Relaxed structures: GeSbSe3

A uniaxial stress strained GeSbSe3 along [1-100]. Positive strain is tensile. Indices refer to the conventional cell of the ordered crystal (R-3). The atoms and the rest of the lattice relaxed, so that the only stress is the imposed one.

GeSbSe3 (R-3), relaxed in LDA (VASP):
{"group": "R-3", "cell": {"a": 6.73, "c": 19.203}, "sites": [["Ge", "6c", 0, 0, 0.4381], ["Sb", "6c", 0, 0, 0.1663], ["Se", "18f", 0.0022, 0.6609, 0.4035]]}

GeSbSe3 (R-3), relaxed in BEEF-vdW (VASP):
{"group": "R-3", "cell": {"a": 6.905, "c": 21.991}, "sites": [["Ge", "6c", 0, 0, 0.445], ["Sb", "6c", 0, 0, 0.1707], ["Se", "18f", 0.0003, 0.3283, 0.2525]]}

GeSbSe3 (R-3), -0.5% uniaxial strain along [1-100], relaxed in r2SCAN+D3(BJ) (our DFT code):
{"group": "P-1", "cell": {"a": 6.748, "b": 6.749, "c": 7.798, "alpha": 115.64, "beta": 90.06, "gamma": 119.66}, "sites": [["Ge", "2i", 0.442, 0.8834, 0.3243], ["Sb", "2i", 0.1672, 0.3342, 0.5014], ["Se", "2i", 0.0715, 0.8158, 0.2253], ["Se", "2i", 0.2566, 0.8467, 0.7752], ["Se", "2i", 0.4108, 0.4817, 0.2253]]}

GeSbSe3 (R-3), -0.5% uniaxial strain along [1-100], relaxed in rVV10 (our DFT code):
{"group": "P-1", "cell": {"a": 6.905, "b": 6.906, "c": 7.763, "alpha": 90.09, "beta": 116.4, "gamma": 119.66}, "sites": [["Ge", "2i", 0.1212, 0.5604, 0.6825], ["Sb", "2i", 0.3338, 0.1669, 0.5008], ["Se", "2i", 0.1472, 0.7427, 0.2155], ["Se", "2i", 0.1883, 0.9318, 0.7844], ["Se", "2i", 0.4729, 0.4051, 0.2158]]}

GeSbSe3 (R-3), -0.5% uniaxial strain along [1-100], relaxed in LDA (VASP):
{"group": "P-1", "cell": {"a": 6.708, "b": 6.708, "c": 7.484, "alpha": 90.1, "beta": 116.59, "gamma": 119.65}, "sites": [["Ge", "2i", 0.123, 0.5614, 0.6854], ["Sb", "2i", 0.3326, 0.1663, 0.4989], ["Se", "2i", 0.1482, 0.7423, 0.2101], ["Se", "2i", 0.1946, 0.938, 0.7896], ["Se", "2i", 0.468, 0.4064, 0.2106]]}

GeSbSe3 (R-3), -0.5% uniaxial strain along [1-100], relaxed in HSE06+D3(BJ) (our DFT code):
{"group": "P-1", "cell": {"a": 6.668, "b": 6.669, "c": 7.566, "alpha": 90.07, "beta": 116.13, "gamma": 119.64}, "sites": [["Ge", "2i", 0.1202, 0.5599, 0.6813], ["Sb", "2i", 0.3335, 0.1668, 0.5003], ["Se", "2i", 0.1502, 0.7432, 0.2165], ["Se", "2i", 0.1895, 0.9336, 0.7832], ["Se", "2i", 0.4735, 0.4079, 0.217]]}

GeSbSe3 (R-3), +0.5% uniaxial strain along [1-100], relaxed in r2SCAN+D3(BJ) (our DFT code):
{"group": "P-1", "cell": {"a": 6.758, "b": 6.793, "c": 7.78, "alpha": 90.27, "beta": 115.5, "gamma": 119.83}, "sites": [["Ge", "2i", 0.1168, 0.5587, 0.6762], ["Sb", "2i", 0.3341, 0.1672, 0.5011], ["Se", "2i", 0.1534, 0.7427, 0.225], ["Se", "2i", 0.184, 0.9277, 0.775], ["Se", "2i", 0.4819, 0.4102, 0.2256]]}

GeSbSe3 (R-3), +0.5% uniaxial strain along [1-100], relaxed in rVV10 (our DFT code):
{"group": "P-1", "cell": {"a": 6.916, "b": 6.951, "c": 7.745, "alpha": 63.54, "beta": 63.69, "gamma": 60.17}, "sites": [["Ge", "2i", 0.4395, 0.439, 0.683], ["Sb", "2i", 0.1669, 0.167, 0.4991], ["Se", "2i", 0.0684, 0.4046, 0.784], ["Se", "2i", 0.2574, 0.931, 0.2154], ["Se", "2i", 0.4051, 0.742, 0.7844]]}

GeSbSe3 (R-3), +0.5% uniaxial strain along [1-100], relaxed in LDA (VASP):
{"group": "P-1", "cell": {"a": 6.717, "b": 6.752, "c": 7.468, "alpha": 63.33, "beta": 63.49, "gamma": 60.17}, "sites": [["Ge", "2i", 0.4385, 0.438, 0.6859], ["Sb", "2i", 0.1663, 0.1663, 0.5011], ["Se", "2i", 0.0623, 0.4056, 0.7894], ["Se", "2i", 0.2576, 0.9371, 0.2102], ["Se", "2i", 0.4061, 0.7419, 0.7896]]}

GeSbSe3 (R-3), +0.5% uniaxial strain along [1-100], relaxed in HSE06+D3(BJ) (our DFT code):
{"group": "P-1", "cell": {"a": 6.678, "b": 6.712, "c": 7.555, "alpha": 90.24, "beta": 116.08, "gamma": 119.83}, "sites": [["Ge", "2i", 0.1209, 0.5607, 0.6817], ["Sb", "2i", 0.3337, 0.1669, 0.5004], ["Se", "2i", 0.1501, 0.7425, 0.2168], ["Se", "2i", 0.1902, 0.9331, 0.7833], ["Se", "2i", 0.4735, 0.4074, 0.2172]]}

GeSbSe3 (R-3), +1% uniaxial strain along [1-100], relaxed in r2SCAN+D3(BJ) (our DFT code):
{"group": "P-1", "cell": {"a": 6.745, "b": 6.815, "c": 7.761, "alpha": 64.37, "beta": 64.69, "gamma": 60.34}, "sites": [["Ge", "2i", 0.4424, 0.4411, 0.6764], ["Sb", "2i", 0.1667, 0.1671, 0.4995], ["Se", "2i", 0.0718, 0.4101, 0.7741], ["Se", "2i", 0.2566, 0.9269, 0.2248], ["Se", "2i", 0.4111, 0.742, 0.775]]}

GeSbSe3 (R-3), +1% uniaxial strain along [1-100], relaxed in rVV10 (our DFT code):
{"group": "P-1", "cell": {"a": 6.903, "b": 6.974, "c": 7.725, "alpha": 63.56, "beta": 63.86, "gamma": 60.34}, "sites": [["Ge", "2i", 0.4399, 0.4388, 0.6832], ["Sb", "2i", 0.1668, 0.167, 0.4992], ["Se", "2i", 0.0684, 0.4046, 0.7838], ["Se", "2i", 0.2576, 0.9303, 0.2152], ["Se", "2i", 0.4056, 0.7414, 0.7844]]}

GeSbSe3 (R-3), +1% uniaxial strain along [1-100], relaxed in LDA (VASP):
{"group": "P-1", "cell": {"a": 6.705, "b": 6.774, "c": 7.449, "alpha": 90.53, "beta": 116.34, "gamma": 119.66}, "sites": [["Ge", "2i", 0.1233, 0.5622, 0.6862], ["Sb", "2i", 0.3327, 0.1665, 0.4991], ["Se", "2i", 0.1476, 0.7413, 0.2103], ["Se", "2i", 0.1942, 0.9364, 0.79], ["Se", "2i", 0.4679, 0.4055, 0.2109]]}

GeSbSe3 (R-3), +1% uniaxial strain along [1-100], relaxed in BEEF-vdW (VASP):
{"group": "P-1", "cell": {"a": 6.878, "b": 6.949, "c": 8.284, "alpha": 65.7, "beta": 66.08, "gamma": 60.34}, "sites": [["Ge", "2i", 0.4466, 0.4447, 0.6656], ["Sb", "2i", 0.1687, 0.1691, 0.4934], ["Se", "2i", 0.0776, 0.418, 0.7566], ["Se", "2i", 0.2508, 0.9218, 0.2422], ["Se", "2i", 0.4198, 0.7465, 0.7579]]}

GeSbSe3 (R-3), +1% uniaxial strain along [1-100], relaxed in HSE06+D3(BJ) (our DFT code):
{"group": "P-1", "cell": {"a": 6.665, "b": 6.734, "c": 7.532, "alpha": 90.54, "beta": 115.81, "gamma": 119.66}, "sites": [["Ge", "2i", 0.1203, 0.5608, 0.682], ["Sb", "2i", 0.334, 0.1672, 0.5007], ["Se", "2i", 0.1503, 0.7418, 0.2168], ["Se", "2i", 0.1893, 0.9324, 0.7835], ["Se", "2i", 0.474, 0.4076, 0.2175]]}

GeSbSe3 (R-3), +1% uniaxial strain along [1-100], other dimensions held, relaxed in r2SCAN+D3(BJ) (our DFT code):
{"group": "P-1", "cell": {"a": 6.771, "b": 6.822, "c": 7.806, "alpha": 64.23, "beta": 64.3, "gamma": 60.25}, "sites": [["Ge", "2i", 0.4415, 0.4413, 0.6759], ["Sb", "2i", 0.1669, 0.1672, 0.4991], ["Se", "2i", 0.0739, 0.7422, 0.7739], ["Se", "2i", 0.255, 0.5893, 0.2267], ["Se", "2i", 0.4108, 0.0734, 0.7739]]}

GeSbSe3 (R-3), +1% uniaxial strain along [1-100], other dimensions held, relaxed in rVV10 (our DFT code):
{"group": "P-1", "cell": {"a": 6.928, "b": 6.98, "c": 7.77, "alpha": 63.45, "beta": 63.52, "gamma": 60.25}, "sites": [["Ge", "2i", 0.4392, 0.4391, 0.6827], ["Sb", "2i", 0.1669, 0.167, 0.4993], ["Se", "2i", 0.0706, 0.7416, 0.7834], ["Se", "2i", 0.2558, 0.5951, 0.217], ["Se", "2i", 0.405, 0.0703, 0.7835]]}

GeSbSe3 (R-3), +1% uniaxial strain along [1-100], other dimensions held, relaxed in LDA (VASP):
{"group": "P-1", "cell": {"a": 6.73, "b": 6.781, "c": 7.493, "alpha": 63.24, "beta": 63.31, "gamma": 60.25}, "sites": [["Ge", "2i", 0.4384, 0.4381, 0.6856], ["Sb", "2i", 0.1665, 0.1666, 0.5005], ["Se", "2i", 0.0648, 0.7416, 0.7884], ["Se", "2i", 0.2559, 0.5942, 0.2118], ["Se", "2i", 0.4062, 0.0642, 0.7885]]}

GeSbSe3 (R-3), +1% uniaxial strain along [1-100], other dimensions held, relaxed in HSE06+D3(BJ) (our DFT code):
{"group": "P-1", "cell": {"a": 6.69, "b": 6.74, "c": 7.576, "alpha": 63.73, "beta": 63.8, "gamma": 60.25}, "sites": [["Ge", "2i", 0.4397, 0.4395, 0.6815], ["Sb", "2i", 0.1669, 0.1672, 0.4991], ["Se", "2i", 0.0686, 0.742, 0.7821], ["Se", "2i", 0.2555, 0.5918, 0.2182], ["Se", "2i", 0.4084, 0.0678, 0.7822]]}
